Relaxed structures: InAs/In0.125Ga0.875As0.3125Sb0.6875 on GaSb(001)

Each layer is strained to the substrate's lattice, and an alloy is one quasirandom cell.

Bulk In0.125Ga0.875As0.3125Sb0.6875, strained in its (001) plane (5 As, 14 Ga, 2 In and 11 Sb atoms), relaxed in r2SCAN+rVV10:
32
Lattice="8.6394 0 0 0 8.6394 0 0 0 11.8688" pbc="T T T"
Ga 0.007 0.065 0.841
Ga 8.58 4.24 0.779
In 4.423 4.347 0.876
Ga 4.312 8.612 0.93
As 6.511 0.005 2.227
As 2.129 8.624 2.24
Sb 2.057 4.327 2.324
As 6.625 4.314 2.31
Ga 2.144 2.039 3.649
Ga 6.514 2.138 3.588
Ga 6.604 6.503 3.635
Ga 2.04 6.591 3.696
Sb 4.336 2.145 5.11
Sb 8.634 2.132 5.148
As 0.003 6.514 5.104
Sb 4.314 6.499 5.09
Ga 0.012 4.439 6.527
Ga 8.636 8.525 6.544
Ga 4.309 0.001 6.646
Ga 4.292 4.325 6.623
Sb 2.104 0.001 8.139
Sb 6.501 4.405 8.075
Sb 6.515 8.562 8.057
Sb 2.118 4.321 8.162
Ga 6.497 6.511 9.642
Ga 2.018 2.145 9.738
In 6.603 2.137 9.709
Ga 2.135 6.495 9.671
Sb 4.334 6.579 11.126
Sb 4.237 2.06 11.198
Sb 8.619 6.485 11.202
As 0.065 2.143 11.296

A superlattice of the two layers (33 As, 21 Ga, 27 In and 15 Sb atoms), relaxed in r2SCAN:
96
Lattice="8.6394 0 0 0 8.6394 0 0 0 36.0003" pbc="T T T"
In 4.325 4.339 0.723
In 0.003 4.412 0.656
In 4.359 8.619 0.774
In 8.613 8.553 0.753
As 2.147 4.345 2.222
As 6.501 4.342 2.228
As 2.16 8.616 2.245
As 6.492 8.616 2.309
In 2.148 2.165 3.741
In 6.502 2.179 3.765
In 2.168 6.476 3.79
In 6.481 6.459 3.813
As 0.011 2.165 5.298
As 4.319 2.166 5.265
As 0.011 6.475 5.316
As 4.319 6.473 5.318
In 0.004 0.004 6.827
In 4.322 0.013 6.814
In 0.007 4.316 6.832
In 4.32 4.306 6.82
As 2.167 0.005 8.348
As 6.479 0.005 8.349
As 2.168 4.316 8.343
As 6.478 4.316 8.343
In 2.166 2.167 9.87
In 6.477 2.165 9.876
In 2.166 6.474 9.864
In 6.476 6.476 9.87
As 0.006 2.178 11.384
As 4.317 2.169 11.402
As 0.006 6.463 11.385
As 4.316 6.471 11.398
In 0.016 0.004 12.871
In 0.001 4.317 12.941
In 4.317 4.321 12.941
In 4.304 8.639 12.908
As 2.14 0.003 14.43
As 6.498 0.003 14.368
As 2.16 4.317 14.482
As 6.477 4.317 14.471
In 6.483 2.109 15.942
In 6.504 6.53 15.93
In 2.145 2.138 15.993
In 2.127 6.502 15.979
As 4.338 6.605 17.432
As 4.338 2.04 17.483
As 8.607 2.14 17.524
As 8.611 6.494 17.528
In 4.423 4.347 18.813
Ga 8.545 4.313 18.809
Ga 8.621 -0.001 18.872
Ga 4.332 8.615 18.885
As 2.141 8.621 20.215
As 6.493 8.624 20.244
Sb 2.065 4.326 20.292
As 6.588 4.338 20.317
Ga 2.14 2.036 21.627
Ga 6.507 2.14 21.577
Ga 6.573 6.503 21.661
Ga 2.058 6.588 21.681
Sb 4.328 2.142 23.108
Sb 8.634 2.134 23.138
As 0.007 6.512 23.094
Sb 4.301 6.498 23.124
Ga 0.014 4.439 24.53
Ga 0.001 8.525 24.546
Ga 4.282 4.315 24.637
Ga 4.306 0.007 24.665
Sb 6.5 4.403 26.084
Sb 6.52 8.565 26.072
Sb 2.103 0.003 26.159
Sb 2.113 4.317 26.181
In 6.604 2.141 27.736
Ga 2.136 6.494 27.691
Ga 6.5 6.509 27.659
Ga 2.016 2.143 27.765
Sb 4.236 2.063 29.235
Sb 8.622 6.482 29.228
Sb 4.335 6.575 29.154
As 0.069 2.144 29.326
Ga 0.012 0.064 30.739
Ga 8.589 4.24 30.69
In 4.42 4.35 30.794
Ga 4.312 8.61 30.834
As 6.52 0.006 32.123
As 6.634 4.313 32.215
As 2.126 8.619 32.157
Sb 2.054 4.333 32.257
Ga 6.517 2.132 33.496
Ga 6.622 6.509 33.541
Ga 2.147 2.03 33.577
Ga 2.023 6.602 33.65
Sb 4.351 2.135 35.016
Sb 4.347 6.504 34.971
Sb 8.629 2.114 35.066
As 8.615 6.532 35.057
